Relaxed structures: Fm-3m HgF2(100) on Fm-3m CaO(100)

4 cells of HgF2(100) on 5 of CaO(100), with [01-1] along [01-3]; the film is strained by −3.3% and −3.3% in the plane and +3.5% along its normal. The learned potential PET-MAD placed the film on the substrate, for up to three pairs of terminations. DFT then relaxed up to 6 Å on each side of the interface, with the rest of the substrate held and the rest of the film rigid, and the same atoms of each slab alone.

The interface (40 Ca, 64 F, 32 Hg and 40 O atoms), relaxed in r2SCAN+rVV10:
176
Lattice="3.3892 6.7783 0 -6.7783 3.3892 0 0 0 56" pbc="T T F"
Ca -1.694 1.692 7.515
O -3.39 3.386 7.546
O -0.001 3.386 7.546
Ca -5.083 5.081 7.515
Ca -1.694 5.081 7.515
Ca 1.696 5.081 7.515
O -3.39 6.775 7.546
O -0.001 6.775 7.546
O 3.389 6.775 7.546
Ca -1.694 8.47 7.515
O -1.695 1.694 9.891
Ca -6.778 3.388 9.881
Ca -3.389 3.388 9.881
Ca 0.001 3.388 9.881
O -5.085 5.084 9.891
O -1.695 5.084 9.891
O 1.694 5.084 9.891
Ca -3.389 6.777 9.881
Ca 0.001 6.777 9.881
O -1.695 8.473 9.891
O 0 0 12.273
Ca -1.695 1.695 12.273
O -3.389 3.389 12.273
O 0 3.389 12.273
Ca -5.084 5.084 12.273
Ca -1.695 5.084 12.273
Ca 1.695 5.084 12.273
O -3.389 6.778 12.273
O 0 6.778 12.273
Ca -1.695 8.473 12.273
Ca 0 0 14.669
O -1.695 1.695 14.669
Ca -3.389 3.389 14.669
Ca 0 3.389 14.669
O -5.084 5.084 14.669
O -1.695 5.084 14.669
O 1.695 5.084 14.669
Ca -3.389 6.778 14.669
Ca 0 6.778 14.669
O -1.695 8.473 14.669
O 0 0 17.066
Ca -1.695 1.695 17.066
O -3.389 3.389 17.066
O 0 3.389 17.066
Ca -5.084 5.084 17.066
Ca -1.695 5.084 17.066
Ca 1.695 5.084 17.066
O -3.389 6.778 17.066
O 0 6.778 17.066
Ca -1.695 8.473 17.066
Ca 0 0 19.462
O -1.695 1.695 19.462
Ca -3.389 3.389 19.462
Ca 0 3.389 19.462
O -5.084 5.084 19.462
O -1.695 5.084 19.462
O 1.695 5.084 19.462
Ca -3.389 6.778 19.462
Ca 0 6.778 19.462
O -1.695 8.473 19.462
O 0.012 3.349 21.849
Ca -1.698 5.082 21.831
Ca 1.701 5.087 21.824
O -3.398 6.762 21.837
O 0.01 6.821 21.844
O 0.013 0.036 21.874
Ca -1.688 1.703 21.862
O -3.403 3.376 21.888
Ca -5.082 5.078 21.854
Ca -1.696 8.478 21.873
O -1.688 5.07 24.072
O 1.701 5.095 24.061
Ca -0.026 6.711 24.231
Ca -3.374 6.786 24.245
Ca -3.337 3.408 24.327
Ca 0.025 3.5 24.255
Ca 3.331 6.716 24.303
O -1.717 8.476 24.269
O -1.643 1.749 24.435
O -5.082 5.059 24.466
F -3.143 6.549 26.425
F 0.004 7.04 26.398
F 0.317 3.617 26.463
F 3.27 6.709 26.538
F -3.53 3.103 26.573
Hg -4.968 5.064 26.721
Hg -1.515 1.894 26.798
Hg -1.966 8.349 26.839
Hg 0.118 5.371 27.851
F 0.094 1.703 28.544
F -1.444 3.79 28.49
F 2.128 4.781 28.711
F 1.102 7.413 28.746
F -5.204 2.688 28.823
F -4.155 5.368 28.764
F -1.531 6.679 28.757
Hg 2.942 6.58 29.95
Hg 1.099 3.136 30.067
Hg -2.394 4.909 30.126
Hg -0.524 8.216 30.186
F -0.582 3.966 31.406
F 0.275 1.427 31.498
F -3.111 3.147 31.523
F 1.947 4.835 31.48
F 1.158 7.376 31.524
F -2.295 9.063 31.539
F -3.99 5.695 31.571
F -1.415 6.491 31.575
Hg -1.42 2.288 32.942
Hg -4.809 3.982 32.942
Hg 0.275 5.677 32.942
Hg -3.115 7.371 32.942
F 0.275 1.44 34.375
F -3.115 3.135 34.375
F -0.573 3.982 34.375
F 1.969 4.829 34.375
F -3.962 5.677 34.375
F -1.42 6.524 34.375
F 1.122 7.371 34.375
F -2.267 9.066 34.375
Hg 1.122 3.135 35.808
Hg -2.267 4.83 35.808
Hg 2.817 6.524 35.808
Hg -0.573 8.219 35.808
F 0.275 1.44 37.241
F -3.115 3.135 37.241
F -0.573 3.982 37.241
F 1.969 4.829 37.241
F -3.962 5.677 37.241
F -1.42 6.524 37.241
F 1.122 7.371 37.241
F -2.267 9.066 37.241
Hg -1.42 2.288 38.674
Hg -4.809 3.982 38.674
Hg 0.275 5.677 38.674
Hg -3.115 7.371 38.674
F 0.275 1.44 40.107
F -3.115 3.135 40.107
F -0.573 3.982 40.107
F 1.969 4.829 40.107
F -3.962 5.677 40.107
F -1.42 6.524 40.107
F 1.122 7.371 40.107
F -2.267 9.066 40.107
Hg 1.122 3.135 41.54
Hg -2.267 4.83 41.54
Hg 2.817 6.524 41.54
Hg -0.573 8.219 41.54
F 0.275 1.44 42.973
F -3.115 3.135 42.973
F -0.573 3.982 42.973
F 1.969 4.829 42.973
F -3.962 5.677 42.973
F -1.42 6.524 42.973
F 1.122 7.371 42.973
F -2.267 9.066 42.973
Hg -1.422 2.286 44.407
Hg -4.812 3.981 44.407
Hg 0.272 5.675 44.407
Hg -3.117 7.37 44.407
F 0.272 1.428 45.727
F -3.117 3.123 45.727
F 1.967 4.818 45.727
F -1.422 6.512 45.727
F -0.575 3.977 45.951
F -3.964 5.672 45.951
F 1.12 7.366 45.951
F -2.269 9.061 45.951
Hg 1.161 3.212 47.305
Hg -2.228 4.906 47.305
Hg 2.856 6.601 47.305
Hg -0.533 8.296 47.305
F 0.309 1.552 48.409
F -3.08 3.247 48.409
F 2.004 4.942 48.409
F -1.385 6.636 48.409

The strained slab of Fm-3m HgF2(100) alone (64 F and 32 Hg atoms), relaxed in r2SCAN+rVV10:
96
Lattice="3.3892 6.7783 0 -6.7783 3.3892 0 0 0 35.84" pbc="T T F"
F -0.33 4.294 6.768
F -4.039 5.319 6.775
F 1.192 7.769 6.763
F -2.52 8.793 6.77
Hg -1.306 2.543 7.863
Hg -4.915 3.748 7.877
Hg 0.409 5.926 7.872
Hg -3.237 7.147 7.881
F 0.277 1.451 9.24
F -1.416 6.522 9.237
F -3.107 3.133 9.256
F 1.971 4.842 9.263
F -0.577 3.988 9.423
F -3.966 5.679 9.436
F 1.139 7.381 9.425
F -2.254 9.072 9.44
Hg 1.115 3.138 10.774
Hg -2.264 4.829 10.768
Hg 2.827 6.525 10.774
Hg -0.561 8.215 10.772
F 0.279 1.442 12.171
F -3.099 3.138 12.178
F -0.564 3.986 12.224
F 1.975 4.826 12.181
F -3.958 5.667 12.218
F -1.403 6.52 12.174
F 1.133 7.378 12.228
F -2.264 9.061 12.22
Hg -1.405 2.282 13.626
Hg -4.794 3.977 13.626
Hg 0.29 5.672 13.626
Hg -3.1 7.366 13.626
F 0.29 1.435 15.059
F -3.1 3.13 15.059
F -0.558 3.977 15.059
F 1.984 4.824 15.059
F -3.947 5.672 15.059
F -1.405 6.519 15.059
F 1.137 7.366 15.059
F -2.252 9.061 15.059
Hg 1.137 3.13 16.492
Hg -2.252 4.824 16.492
Hg 2.832 6.519 16.492
Hg -0.558 8.213 16.492
F 0.29 1.435 17.925
F -3.1 3.13 17.925
F -0.558 3.977 17.925
F 1.984 4.824 17.925
F -3.947 5.672 17.925
F -1.405 6.519 17.925
F 1.137 7.366 17.925
F -2.252 9.061 17.925
Hg -1.405 2.282 19.358
Hg -4.794 3.977 19.358
Hg 0.29 5.672 19.358
Hg -3.1 7.366 19.358
F 0.29 1.435 20.791
F -3.1 3.13 20.791
F -0.558 3.977 20.791
F 1.984 4.824 20.791
F -3.947 5.672 20.791
F -1.405 6.519 20.791
F 1.137 7.366 20.791
F -2.252 9.061 20.791
Hg 1.137 3.13 22.224
Hg -2.252 4.824 22.224
Hg 2.832 6.519 22.224
Hg -0.558 8.213 22.224
F 0.29 1.435 23.657
F -3.1 3.13 23.657
F -0.558 3.977 23.657
F 1.984 4.824 23.657
F -3.947 5.672 23.657
F -1.405 6.519 23.657
F 1.137 7.366 23.657
F -2.252 9.061 23.657
Hg -1.407 2.281 25.091
Hg -4.797 3.975 25.091
Hg 0.287 5.67 25.091
Hg -3.102 7.364 25.091
F 0.287 1.423 26.411
F -3.102 3.118 26.411
F 1.982 4.812 26.411
F -1.407 6.507 26.411
F -0.56 3.972 26.635
F -3.949 5.667 26.635
F 1.135 7.361 26.635
F -2.254 9.056 26.635
Hg 1.176 3.207 27.989
Hg -2.213 4.901 27.989
Hg 2.871 6.596 27.989
Hg -0.519 8.29 27.989
F 0.324 1.547 29.093
F -3.065 3.242 29.093
F 2.019 4.936 29.093
F -1.37 6.631 29.093
